Relaxed structures from a DFT study of AlI3 adsorbed on Al-terminated θ-CuAl2(001) precovered with 3.8 (Cp) per nm²

They can include metastable forms and reference structures, such as a clean host or a free molecule. Learned potentials proposed many of the starting structures, and made any amorphous part.

A slab (Al80C35Cu30H35), relaxed in rev-vdW-DF2 with the first 60 atoms held:
180
Lattice="13.5152 0 0 0 13.5152 0 0 0 25" pbc="T T F"
Al 2.275 0.068 6
Al 5.474 0.428 6
Al 13.447 2.275 6
Al 3.131 2.635 6
Al 7.681 2.771 6
Al 10.88 3.131 6
Al 5.338 4.978 6
Al 8.537 5.338 6
Al 13.087 5.474 6
Al 2.771 5.834 6
Al 10.744 7.681 6
Al 0.428 8.041 6
Al 4.978 8.177 6
Al 8.177 8.537 6
Al 2.635 10.384 6
Al 5.834 10.744 6
Al 10.384 10.88 6
Al 0.068 11.24 6
Al 8.041 13.087 6
Al 11.24 13.447 6
Cu 0 0 7.218
Cu 9.461 1.352 7.218
Cu 5.406 2.703 7.218
Cu 1.352 4.055 7.218
Cu 10.812 5.406 7.218
Cu 6.758 6.758 7.218
Cu 2.703 8.109 7.218
Cu 12.164 9.461 7.218
Cu 8.109 10.812 7.218
Cu 4.055 12.164 7.218
Al 3.987 0.924 8.435
Al 7.186 1.284 8.435
Al 11.736 1.419 8.435
Al 1.419 1.779 8.435
Al 9.393 3.627 8.435
Al 12.591 3.987 8.435
Al 3.627 4.122 8.435
Al 6.826 4.482 8.435
Al 1.284 6.33 8.435
Al 4.482 6.69 8.435
Al 9.033 6.826 8.435
Al 12.232 7.186 8.435
Al 6.69 9.033 8.435
Al 9.889 9.393 8.435
Al 0.924 9.529 8.435
Al 4.122 9.889 8.435
Al 12.096 11.736 8.435
Al 1.779 12.096 8.435
Al 6.33 12.232 8.435
Al 9.529 12.591 8.435
Cu 0 0 9.653
Cu 9.461 1.352 9.653
Cu 5.406 2.703 9.653
Cu 1.352 4.055 9.653
Cu 10.812 5.406 9.653
Cu 6.758 6.758 9.653
Cu 2.703 8.109 9.653
Cu 12.164 9.461 9.653
Cu 8.109 10.812 9.653
Cu 4.055 12.164 9.653
Al 2.333 0.123 10.816
Al 5.483 0.457 10.788
Al 13.417 2.297 10.8
Al 10.87 3.13 10.826
Al 5.324 4.982 10.83
Al 8.517 5.279 10.828
Al 2.802 5.83 10.779
Al 10.713 7.696 10.828
Al 10.399 10.896 10.793
Al 11.259 13.443 10.791
Al 3.177 2.663 10.879
Al 7.676 2.738 10.937
Al 13.1 5.465 10.917
Al 0.435 7.997 10.876
Al 4.999 8.187 10.851
Al 8.156 8.565 10.913
Al 2.68 10.409 10.938
Al 5.906 10.789 10.902
Al 0.085 11.245 10.919
Al 8.017 13.112 10.862
Cu 1.395 4.046 12.034
Cu 9.476 1.37 12.096
Cu 5.419 2.735 12.119
Cu 10.85 5.356 12.139
Cu 6.717 6.782 12.13
Cu 12.154 9.469 12.079
Cu 8.15 10.854 12.148
Cu 0.052 13.511 12.133
Cu 2.766 8.111 12.156
Cu 4.183 12.201 12.16
Al 1.493 1.815 13.045
Al 9.096 6.853 12.981
Al 9.727 12.651 13.031
Al 11.815 1.449 13.072
Al 0.944 9.506 13.083
Al 4.421 9.83 13.064
Al 6.745 4.592 13.188
Al 1.671 6.19 13.245
Al 12.163 7.235 13.15
Al 1.957 12.335 13.19
Al 12.717 4 13.325
Al 3.654 4.137 13.29
Al 4.706 0.781 13.428
Al 6.95 8.968 13.425
Al 10.095 9.957 13.386
Al 12.255 11.746 13.392
Al 7.359 1.476 13.454
Al 9.894 3.461 13.46
Al 6.502 12.27 13.463
Al 4.515 6.885 13.562
C 2.453 1.941 14.842
C 9.169 7.751 14.78
C 0.53 6.046 14.911
C 0.882 10.443 14.894
C 7.721 2.612 15.105
C 6.975 3.949 15.147
C 12.888 7.047 15.09
C 1.831 11.637 15.121
C 3.651 1.046 15.191
C 2.984 3.335 15.184
C 13.347 4.7 15.162
C 7.794 8.25 15.239
C 10.07 8.942 15.154
H 7.004 10.693 15.23
C 13.023 11.065 15.206
H 5.896 3.857 15.341
H 11.129 8.7 15.299
C 9.156 3.073 15.39
H 2.239 4.103 15.404
H 9.453 6.881 15.419
H 7.081 7.445 15.437
H 13.211 8.056 15.389
H 2.867 11.36 15.366
H 3.436 0.007 15.463
H 1.612 1.705 15.539
H 0.466 3.874 15.51
C 6.836 11.753 15.461
H 9.021 12.397 15.533
H 1.131 9.65 15.635
H 12.256 10.359 15.551
H 9.851 2.295 15.746
H 1.25 6.237 15.728
C 4.612 7.199 15.689
H 5.531 6.614 15.834
H 5.442 9.317 15.807
H 7.381 1.991 15.964
C 11.975 6.367 16.037
C 4.631 8.631 16.025
C 8.015 12.477 15.951
C 7.739 4.776 16.085
C 12.247 5.036 16.07
C 13.314 12.183 16.114
C 1.119 12.508 16.072
C 4.425 1.812 16.167
C 4.023 3.115 16.179
C 8.991 4.268 16.233
C 9.398 9.538 16.321
H 3.155 5.637 16.434
C 3.429 6.686 16.379
C 8.105 9.125 16.383
H 4.789 11.608 16.425
C 5.792 12.033 16.444
H 7.378 5.689 16.559
H 11.184 6.866 16.596
H 1.578 13.332 16.619
H 5.246 1.396 16.744
H 11.725 4.288 16.665
H 12.554 12.709 16.697
H 4.444 3.893 16.818
H 9.769 4.722 16.842
C 3.504 8.934 16.757
C 2.761 7.728 16.981
H 9.865 10.255 16.997
H 7.379 9.447 17.131
H 3.231 9.917 17.141
C 7.67 13.175 17.085
C 6.296 12.884 17.399
H 1.834 7.653 17.55
H 8.328 0.304 17.668
H 5.753 13.272 18.261

A slab (Al80C35Cu30H35), relaxed in rev-vdW-DF2 with the first 60 atoms held:
180
Lattice="13.5152 0 0 0 13.5152 0 0 0 25" pbc="T T F"
Al 2.275 0.068 6
Al 5.474 0.428 6
Al 13.447 2.275 6
Al 3.131 2.635 6
Al 7.681 2.771 6
Al 10.88 3.131 6
Al 5.338 4.978 6
Al 8.537 5.338 6
Al 13.087 5.474 6
Al 2.771 5.834 6
Al 10.744 7.681 6
Al 0.428 8.041 6
Al 4.978 8.177 6
Al 8.177 8.537 6
Al 2.635 10.384 6
Al 5.834 10.744 6
Al 10.384 10.88 6
Al 0.068 11.24 6
Al 8.041 13.087 6
Al 11.24 13.447 6
Cu 0 0 7.218
Cu 9.461 1.352 7.218
Cu 5.406 2.703 7.218
Cu 1.352 4.055 7.218
Cu 10.812 5.406 7.218
Cu 6.758 6.758 7.218
Cu 2.703 8.109 7.218
Cu 12.164 9.461 7.218
Cu 8.109 10.812 7.218
Cu 4.055 12.164 7.218
Al 3.987 0.924 8.435
Al 7.186 1.284 8.435
Al 11.736 1.419 8.435
Al 1.419 1.779 8.435
Al 9.393 3.627 8.435
Al 12.591 3.987 8.435
Al 3.627 4.122 8.435
Al 6.826 4.482 8.435
Al 1.284 6.33 8.435
Al 4.482 6.69 8.435
Al 9.033 6.826 8.435
Al 12.232 7.186 8.435
Al 6.69 9.033 8.435
Al 9.889 9.393 8.435
Al 0.924 9.529 8.435
Al 4.122 9.889 8.435
Al 12.096 11.736 8.435
Al 1.779 12.096 8.435
Al 6.33 12.232 8.435
Al 9.529 12.591 8.435
Cu 0 0 9.653
Cu 9.461 1.352 9.653
Cu 5.406 2.703 9.653
Cu 1.352 4.055 9.653
Cu 10.812 5.406 9.653
Cu 6.758 6.758 9.653
Cu 2.703 8.109 9.653
Cu 12.164 9.461 9.653
Cu 8.109 10.812 9.653
Cu 4.055 12.164 9.653
Al 5.475 0.407 10.795
Al 13.455 2.251 10.814
Al 3.076 2.55 10.83
Al 7.675 2.836 10.774
Al 10.907 3.11 10.795
Al 13.086 5.473 10.79
Al 10.7 7.692 10.819
Al 0.44 7.988 10.817
Al 8.17 8.569 10.813
Al 2.64 10.401 10.794
Al 0.082 11.23 10.789
Al 8.025 13.088 10.791
Al 5.354 4.983 10.881
Al 8.543 5.398 10.887
Al 2.746 5.816 10.927
Al 5.041 8.267 10.852
Al 10.402 10.858 10.903
Al 11.205 13.409 10.882
Al 2.218 0.029 10.964
Al 5.89 10.787 10.98
Cu 9.421 1.369 12.05
Cu 5.338 2.714 12.111
Cu 1.317 4.075 12.143
Cu 10.754 5.416 12.113
Cu 6.851 6.785 12.117
Cu 2.746 8.089 12.13
Cu 12.195 9.402 12.076
Cu 4.051 12.169 12.086
Cu 8.2 10.872 12.24
Cu 13.413 13.458 12.22
Al 7.055 1.254 13.013
Al 9.273 3.611 13.005
Al 12.493 3.932 13.004
Al 4.533 6.623 12.974
Al 12.313 7.089 13.02
Al 1.045 9.629 12.974
Al 4.024 0.869 13.184
Al 3.509 3.92 13.193
Al 6.792 4.458 13.231
Al 4.052 9.933 13.182
Al 11.547 1.389 13.28
Al 10.042 9.318 13.271
Al 0.795 1.955 13.411
Al 1.357 6.366 13.428
Al 7.314 8.831 13.417
Al 12.531 11.429 13.381
Al 1.824 12.162 13.404
Al 6.264 12.181 13.415
Al 9.01 12.946 13.442
Al 9.133 6.704 13.578
C 4.612 5.592 14.776
C 2.987 0.789 14.955
C 5.056 10.015 14.958
C 5.999 5.095 15.102
C 1.769 1.722 15.19
C 3.717 4.427 15.173
H 8.653 5.027 15.2
H 0.63 7.606 15.185
C 6.258 9.059 15.169
C 5.693 11.402 15.232
C 2.373 12.908 15.237
H 11.319 5.145 15.339
H 6.739 5.864 15.33
H 9.627 10.761 15.32
C 10.92 0.796 15.44
H 4.326 6.477 15.392
C 10.627 10.331 15.384
C 11.901 11.075 15.381
C 9.675 0.004 15.471
H 2.014 2.743 15.503
H 2.693 4.665 15.482
C 1.325 6.807 15.498
H 5.973 8.042 15.48
H 11.926 0.389 15.566
C 9.201 5.913 15.572
H 3.091 12.159 15.602
H 4.992 12.157 15.62
H 3.753 1.002 15.735
C 10.587 2.116 15.799
H 4.307 9.807 15.758
H 11.926 12.096 15.768
C 8.642 0.934 15.859
H 11.29 2.939 15.913
H 13.381 5.114 15.94
C 10.879 9.043 15.857
C 12.876 10.133 15.909
H 9.682 12.518 15.909
H 7.598 0.669 16.029
C 9.192 2.207 16.007
C 4.516 3.59 16.048
C 5.827 3.979 16.018
C 10.585 5.627 15.983
H 10.126 8.274 16.019
C 0.919 0.98 16.149
H 3.008 8.187 16.128
C 7.143 9.788 16.112
H 0.411 10.36 16.087
C 6.829 11.107 16.134
C 12.263 8.918 16.159
C 1.259 13.184 16.173
H 8.668 3.115 16.295
C 0.727 5.699 16.26
C 2.413 7.299 16.345
H 4.118 2.766 16.639
H 6.634 3.503 16.574
H 12.728 8.027 16.57
H 7.971 9.32 16.646
H 0.111 1.443 16.72
H 7.358 11.866 16.715
C 8.599 6.543 16.759
H 0.775 12.423 16.787
H 7.56 6.853 16.856
C 10.784 6.074 17.265
C 1.462 5.508 17.407
C 2.496 6.511 17.468
C 9.549 6.64 17.746
H 11.72 6.031 17.82
H 1.303 4.721 18.145
H 3.222 6.616 18.274
H 9.402 7.082 18.731

A slab (Al80C35Cu30H35), relaxed in rev-vdW-DF2 with the first 60 atoms held:
180
Lattice="13.5152 0 0 0 13.5152 0 0 0 25" pbc="T T F"
Al 2.275 0.068 6
Al 5.474 0.428 6
Al 13.447 2.275 6
Al 3.131 2.635 6
Al 7.681 2.771 6
Al 10.88 3.131 6
Al 5.338 4.978 6
Al 8.537 5.338 6
Al 13.087 5.474 6
Al 2.771 5.834 6
Al 10.744 7.681 6
Al 0.428 8.041 6
Al 4.978 8.177 6
Al 8.177 8.537 6
Al 2.635 10.384 6
Al 5.834 10.744 6
Al 10.384 10.88 6
Al 0.068 11.24 6
Al 8.041 13.087 6
Al 11.24 13.447 6
Cu 0 0 7.218
Cu 9.461 1.352 7.218
Cu 5.406 2.703 7.218
Cu 1.352 4.055 7.218
Cu 10.812 5.406 7.218
Cu 6.758 6.758 7.218
Cu 2.703 8.109 7.218
Cu 12.164 9.461 7.218
Cu 8.109 10.812 7.218
Cu 4.055 12.164 7.218
Al 3.987 0.924 8.435
Al 7.186 1.284 8.435
Al 11.736 1.419 8.435
Al 1.419 1.779 8.435
Al 9.393 3.627 8.435
Al 12.591 3.987 8.435
Al 3.627 4.122 8.435
Al 6.826 4.482 8.435
Al 1.284 6.33 8.435
Al 4.482 6.69 8.435
Al 9.033 6.826 8.435
Al 12.232 7.186 8.435
Al 6.69 9.033 8.435
Al 9.889 9.393 8.435
Al 0.924 9.529 8.435
Al 4.122 9.889 8.435
Al 12.096 11.736 8.435
Al 1.779 12.096 8.435
Al 6.33 12.232 8.435
Al 9.529 12.591 8.435
Cu 0 0 9.653
Cu 9.461 1.352 9.653
Cu 5.406 2.703 9.653
Cu 1.352 4.055 9.653
Cu 10.812 5.406 9.653
Cu 6.758 6.758 9.653
Cu 2.703 8.109 9.653
Cu 12.164 9.461 9.653
Cu 8.109 10.812 9.653
Cu 4.055 12.164 9.653
Al 13.403 2.295 10.728
Al 5.539 0.381 10.793
Al 3.093 2.542 10.845
Al 7.691 2.728 10.831
Al 10.848 3.162 10.839
Al 8.568 5.308 10.826
Al 13.099 5.519 10.819
Al 10.752 7.674 10.796
Al 8.182 8.537 10.773
Al 2.56 10.402 10.825
Al 8.094 13.058 10.801
Al 5.321 4.984 10.885
Al 2.73 5.867 10.939
Al 0.449 8.086 10.908
Al 4.996 8.225 10.852
Al 5.841 10.757 10.932
Al 10.397 10.908 10.89
Al 13.51 11.272 10.872
Al 11.24 13.452 10.858
Al 2.244 0.008 10.967
Cu 5.446 2.647 12.129
Cu 1.289 4.085 12.058
Cu 10.839 5.418 12.054
Cu 6.811 6.715 12.113
Cu 4.034 12.125 12.105
Cu 9.399 1.342 12.196
Cu 2.684 8.11 12.181
Cu 12.205 9.468 12.166
Cu 8.087 10.814 12.16
Cu 0.006 13.484 12.177
Al 11.783 1.676 12.916
Al 3.622 4.09 12.967
Al 7.085 4.365 12.973
Al 9.899 9.112 12.957
Al 12.321 7.123 13.11
Al 4.181 0.831 13.176
Al 1.008 1.991 13.243
Al 4.601 6.912 13.215
Al 3.987 9.919 13.221
Al 9.662 3.588 13.423
Al 12.609 4.236 13.405
Al 1.38 6.236 13.418
Al 7.281 8.775 13.375
H 11.087 12.717 13.41
Al 9.074 6.506 13.454
Al 0.991 9.373 13.533
Al 6.152 12.135 13.503
Al 1.833 12.159 13.51
Al 8.71 12.84 13.45
Al 7.129 1.539 13.65
Al 12.718 11.397 13.598
C 11.131 12.493 14.508
C 3.587 4.924 14.798
C 3.131 0.892 14.913
C 2.032 1.944 15.047
C 5.052 9.857 14.966
H 9.443 11.03 15.033
H 12.485 0.655 15.123
C 4.545 6.096 15.088
C 6.306 8.962 15.146
H 2.364 2.967 15.228
C 10.28 4.319 15.245
C 2.217 5.51 15.214
C 9.877 12.028 15.152
C 11.594 0.067 15.324
C 9.688 5.749 15.341
H 5.587 5.781 15.269
C 5.602 11.26 15.312
C 2.41 13.117 15.309
C 11.808 4.514 15.353
H 6.088 7.927 15.434
H 11.828 9.417 15.395
H 3.87 4.098 15.491
H 1.464 4.757 15.503
H 0.487 7.851 15.463
H 3.937 1.126 15.643
C 0.526 8.939 15.565
H 8.474 1.779 15.724
C 7.399 2.016 15.706
H 4.313 9.559 15.741
H 4.852 11.96 15.707
H 3.026 12.318 15.745
H 7.508 4.28 15.792
C 11.991 5.905 15.776
C 10.81 6.601 15.757
C 12.802 9.679 15.806
C 1.078 1.385 16.005
H 12.334 3.764 15.965
H 8.794 5.845 15.979
C 1.281 0.045 16.135
C 6.982 3.372 16.075
H 9.901 3.671 16.055
H 12.941 6.314 16.122
H 10.704 7.646 16.054
C 7.141 9.696 16.123
C 3.886 6.813 16.199
C 6.73 10.983 16.224
C 2.577 6.463 16.279
H 6.529 0.054 16.436
C 6.49 1.139 16.447
C 9.756 12.755 16.364
C 10.786 0.19 16.453
H 0.274 1.956 16.475
C 1.499 9.527 16.47
H 2.525 9.186 16.58
H 7.997 9.256 16.641
H 0.652 12.897 16.718
H 4.385 7.54 16.842
C 13.053 10.657 16.758
C 5.877 3.297 16.894
H 7.185 11.729 16.873
H 1.871 6.862 17.009
C 5.574 1.912 17.127
H 12.325 11.379 17.129
H 9 12.581 17.127
C 0.904 10.554 17.169
H 10.931 0.898 17.269
H 5.333 4.142 17.315
H 4.756 1.541 17.746
H 1.398 11.188 17.905

A slab (Al80C35Cu30H35), relaxed in rev-vdW-DF2 with the first 60 atoms held:
180
Lattice="13.5152 0 0 0 13.5152 0 0 0 25" pbc="T T F"
Al 2.275 0.068 6
Al 5.474 0.428 6
Al 13.447 2.275 6
Al 3.131 2.635 6
Al 7.681 2.771 6
Al 10.88 3.131 6
Al 5.338 4.978 6
Al 8.537 5.338 6
Al 13.087 5.474 6
Al 2.771 5.834 6
Al 10.744 7.681 6
Al 0.428 8.041 6
Al 4.978 8.177 6
Al 8.177 8.537 6
Al 2.635 10.384 6
Al 5.834 10.744 6
Al 10.384 10.88 6
Al 0.068 11.24 6
Al 8.041 13.087 6
Al 11.24 13.447 6
Cu 0 0 7.218
Cu 9.461 1.352 7.218
Cu 5.406 2.703 7.218
Cu 1.352 4.055 7.218
Cu 10.812 5.406 7.218
Cu 6.758 6.758 7.218
Cu 2.703 8.109 7.218
Cu 12.164 9.461 7.218
Cu 8.109 10.812 7.218
Cu 4.055 12.164 7.218
Al 3.987 0.924 8.435
Al 7.186 1.284 8.435
Al 11.736 1.419 8.435
Al 1.419 1.779 8.435
Al 9.393 3.627 8.435
Al 12.591 3.987 8.435
Al 3.627 4.122 8.435
Al 6.826 4.482 8.435
Al 1.284 6.33 8.435
Al 4.482 6.69 8.435
Al 9.033 6.826 8.435
Al 12.232 7.186 8.435
Al 6.69 9.033 8.435
Al 9.889 9.393 8.435
Al 0.924 9.529 8.435
Al 4.122 9.889 8.435
Al 12.096 11.736 8.435
Al 1.779 12.096 8.435
Al 6.33 12.232 8.435
Al 9.529 12.591 8.435
Cu 0 0 9.653
Cu 9.461 1.352 9.653
Cu 5.406 2.703 9.653
Cu 1.352 4.055 9.653
Cu 10.812 5.406 9.653
Cu 6.758 6.758 9.653
Cu 2.703 8.109 9.653
Cu 12.164 9.461 9.653
Cu 8.109 10.812 9.653
Cu 4.055 12.164 9.653
Al 10.406 10.899 10.743
Al 5.478 0.409 10.794
Al 13.458 2.249 10.806
Al 3.092 2.552 10.819
Al 10.884 3.088 10.814
Al 8.517 5.281 10.754
Al 5.01 8.245 10.842
Al 8.214 8.532 10.847
Al 2.602 10.407 10.783
Al 11.247 13.448 10.832
Al 7.68 2.757 10.854
Al 5.342 4.967 10.893
Al 13.087 5.494 10.859
Al 2.775 5.824 10.922
Al 10.73 7.677 10.869
Al 0.433 8.007 10.905
Al 5.82 10.774 10.941
Al 0.036 11.272 10.889
Al 8.014 13.071 10.851
Al 2.194 0.04 10.966
Cu 6.816 6.749 12.049
Cu 9.458 1.296 12.107
Cu 5.412 2.692 12.119
Cu 1.331 4.042 12.121
Cu 10.764 5.335 12.105
Cu 12.189 9.462 12.084
Cu 8.076 10.811 12.138
Cu 3.998 12.192 12.064
Cu 2.733 8.117 12.159
Cu 13.411 13.445 12.26
Al 12.49 3.853 12.994
Al 0.979 9.708 13.029
Al 9.761 12.438 13.002
Al 7.14 1.138 13.075
Al 4.564 6.707 13.061
Al 6.73 8.976 13.142
Al 9.923 9.478 13.098
Al 4.075 0.881 13.153
Al 9.361 3.481 13.238
Al 3.549 3.899 13.159
Al 12.055 7.164 13.176
Al 6.796 4.447 13.27
Al 1.349 6.309 13.3
Al 8.862 6.264 13.311
Al 3.727 10.1 13.348
Al 0.778 1.931 13.429
Al 6.221 12.185 13.352
Al 11.527 1.258 13.456
Al 1.806 12.269 13.477
Al 12.239 11.46 13.619
C 10.015 8.374 14.801
C 3.054 0.879 14.913
C 4.751 5.727 14.854
C 4.86 10.168 15.04
C 3.806 4.554 15.106
C 9.059 7.207 15.102
C 11.394 7.753 15.074
C 6.022 9.146 15.1
C 1.86 1.838 15.155
C 6.116 5.125 15.174
H 0.243 7.299 15.188
C 5.632 11.498 15.216
C 2.431 13.033 15.311
H 2.123 2.883 15.35
H 2.783 4.816 15.388
C 1.077 6.596 15.362
H 8.046 7.497 15.405
H 5.727 8.133 15.408
H 12.161 8.483 15.363
H 6.904 5.826 15.472
C 10.916 1.286 15.596
H 4.502 6.527 15.587
H 9.864 9.177 15.56
H 3.156 12.273 15.633
H 5.048 12.347 15.6
C 9.649 0.604 15.739
H 3.847 1.118 15.661
C 10.61 2.697 15.674
C 9.218 2.847 15.739
H 11.335 3.507 15.74
C 12.614 11.38 15.686
H 12.896 12.449 15.692
C 8.629 1.538 15.799
H 13.447 4.671 15.807
H 1.195 10.489 15.82
H 9.516 13.041 15.786
H 7.566 1.325 15.914
H 8.696 3.785 15.901
H 4.211 10.01 15.935
H 11.862 0.873 15.965
C 4.52 3.668 16.018
C 11.128 6.675 16.038
H 2.593 8.183 15.956
C 7.036 9.799 15.962
C 6.808 11.136 16.022
C 5.843 4 16.063
C 0.682 5.394 16.128
C 9.804 6.37 16.063
C 2.115 7.233 16.195
C 0.159 10.467 16.155
C 1.117 1.196 16.263
H 7.876 9.288 16.433
C 1.454 13.403 16.36
C 11.459 11.045 16.535
H 10.491 11.54 16.503
H 4.058 2.856 16.578
H 11.9 6.189 16.633
H 7.431 11.86 16.553
H 6.596 3.484 16.66
H 9.352 5.595 16.683
H 0.389 1.719 16.888
C 13.167 9.65 17.136
H 1.065 12.701 17.096
C 1.436 5.327 17.27
C 2.316 6.474 17.317
C 11.794 10.013 17.374
H 0.195 8.852 17.644
H 1.399 4.534 18.017
H 3.026 6.686 18.116
H 11.13 9.529 18.09

A slab (Al81C35Cu30H35I3), relaxed in rev-vdW-DF2 with the first 60 atoms held:
184
Lattice="13.5152 0 0 0 13.5152 0 0 0 27.5" pbc="T T F"
Al 2.275 0.068 6
Al 5.474 0.428 6
Al 13.447 2.275 6
Al 3.131 2.635 6
Al 7.681 2.771 6
Al 10.88 3.131 6
Al 5.338 4.978 6
Al 8.537 5.338 6
Al 13.087 5.474 6
Al 2.771 5.834 6
Al 10.744 7.681 6
Al 0.428 8.041 6
Al 4.978 8.177 6
Al 8.177 8.537 6
Al 2.635 10.384 6
Al 5.834 10.744 6
Al 10.384 10.88 6
Al 0.068 11.24 6
Al 8.041 13.087 6
Al 11.24 13.447 6
Cu 0 0 7.218
Cu 9.461 1.352 7.218
Cu 5.406 2.703 7.218
Cu 1.352 4.055 7.218
Cu 10.812 5.406 7.218
Cu 6.758 6.758 7.218
Cu 2.703 8.109 7.218
Cu 12.164 9.461 7.218
Cu 8.109 10.812 7.218
Cu 4.055 12.164 7.218
Al 3.987 0.924 8.435
Al 7.186 1.284 8.435
Al 11.736 1.419 8.435
Al 1.419 1.779 8.435
Al 9.393 3.627 8.435
Al 12.591 3.987 8.435
Al 3.627 4.122 8.435
Al 6.826 4.482 8.435
Al 1.284 6.33 8.435
Al 4.482 6.69 8.435
Al 9.033 6.826 8.435
Al 12.232 7.186 8.435
Al 6.69 9.033 8.435
Al 9.889 9.393 8.435
Al 0.924 9.529 8.435
Al 4.122 9.889 8.435
Al 12.096 11.736 8.435
Al 1.779 12.096 8.435
Al 6.33 12.232 8.435
Al 9.529 12.591 8.435
Cu 0 0 9.653
Cu 9.461 1.352 9.653
Cu 5.406 2.703 9.653
Cu 1.352 4.055 9.653
Cu 10.812 5.406 9.653
Cu 6.758 6.758 9.653
Cu 2.703 8.109 9.653
Cu 12.164 9.461 9.653
Cu 8.109 10.812 9.653
Cu 4.055 12.164 9.653
Al 5.49 0.418 10.804
Al 13.434 2.264 10.78
Al 3.109 2.55 10.827
Al 7.682 2.776 10.842
Al 10.894 3.115 10.803
Al 13.089 5.465 10.821
Al 10.708 7.685 10.827
Al 0.435 7.992 10.828
Al 5.043 8.263 10.835
Al 8.18 8.554 10.798
Al 2.635 10.4 10.792
Al 0.086 11.227 10.79
Al 8.015 13.095 10.838
Al 2.241 0.046 10.95
Al 5.397 4.957 10.903
Al 8.558 5.35 10.897
Al 2.764 5.812 10.938
Al 5.868 10.787 10.932
Al 10.384 10.865 10.91
Al 11.222 13.412 10.915
Cu 9.471 1.356 12.021
Cu 1.343 4.073 12.147
Cu 10.765 5.397 12.131
Cu 6.887 6.771 12.113
Cu 2.744 8.089 12.139
Cu 12.18 9.418 12.08
Cu 4.053 12.183 12.065
Cu 5.442 2.667 12.153
Cu 8.142 10.801 12.185
Cu 13.464 13.463 12.192
Al 12.502 3.87 13.011
Al 4.571 6.652 12.961
Al 12.294 7.111 13.034
Al 1.028 9.633 12.996
Al 3.579 3.918 13.136
Al 4.073 9.945 13.14
Al 4.165 0.843 13.239
Al 9.41 3.532 13.164
Al 6.877 4.467 13.231
Al 7.266 1.368 13.327
Al 0.866 1.938 13.338
Al 10.037 9.39 13.32
Al 12.487 11.481 13.345
Al 6.272 12.2 13.321
Al 9.184 12.751 13.292
Al 11.602 1.285 13.381
Al 1.339 6.373 13.437
Al 7.321 8.804 13.425
Al 1.853 12.161 13.361
Al 9.179 6.739 13.586
C 4.658 5.635 14.755
C 5.08 10.063 14.915
C 3.057 0.795 14.969
C 9.399 0.104 15.135
C 3.754 4.475 15.118
C 6.025 5.149 15.143
C 10.705 0.941 15.223
C 8.247 1.14 15.232
C 1.884 1.775 15.175
H 8.736 5.088 15.236
C 6.252 9.096 15.178
C 5.704 11.441 15.209
C 2.362 12.937 15.169
H 6.788 5.899 15.346
H 0.548 7.513 15.267
C 11.83 11.203 15.347
H 2.073 2.823 15.421
H 2.715 4.703 15.381
H 11.406 5.269 15.352
H 4.343 6.517 15.368
C 10.557 10.462 15.362
H 9.571 10.926 15.371
C 1.296 6.739 15.515
H 5.954 8.09 15.509
C 10.268 2.286 15.619
C 8.901 2.397 15.614
C 9.267 5.995 15.58
H 3.026 12.181 15.615
H 5.005 12.209 15.567
H 4.29 9.88 15.679
H 11.828 12.243 15.686
H 3.8 0.971 15.778
C 10.819 9.172 15.846
H 11.466 0.536 15.91
H 7.404 0.844 15.878
C 0.878 1.097 15.92
H 10.937 3.083 15.949
C 12.812 10.272 15.878
H 8.373 3.277 15.971
C 4.512 3.636 16.014
C 5.823 4.04 16.048
H 13.446 4.968 15.98
C 10.661 5.744 15.989
H 10.069 8.407 16.037
H 9.341 12.898 15.967
C 1.155 13.244 16.026
H 2.927 8.189 16.13
C 12.204 9.054 16.131
C 7.149 9.836 16.088
H 0.347 10.489 16.073
C 6.841 11.161 16.091
H 0.329 12.534 16.144
H 13.511 1.589 16.34
C 0.779 5.585 16.276
C 2.393 7.261 16.337
H 4.096 2.82 16.604
H 12.679 8.171 16.55
H 7.974 9.374 16.634
H 6.591 3.583 16.669
H 7.373 11.927 16.659
C 8.655 6.617 16.767
H 7.609 6.9 16.871
C 10.851 6.202 17.268
C 1.558 5.408 17.394
C 2.547 6.457 17.441
H 11.787 6.174 17.826
C 9.605 6.74 17.751
H 1.461 4.604 18.124
H 3.285 6.587 18.232
Al 1.503 13.139 18.151
I 2.533 10.812 18.343
H 9.45 7.177 18.737
I 3.043 1.438 19.029
I 12.625 13.29 19.02
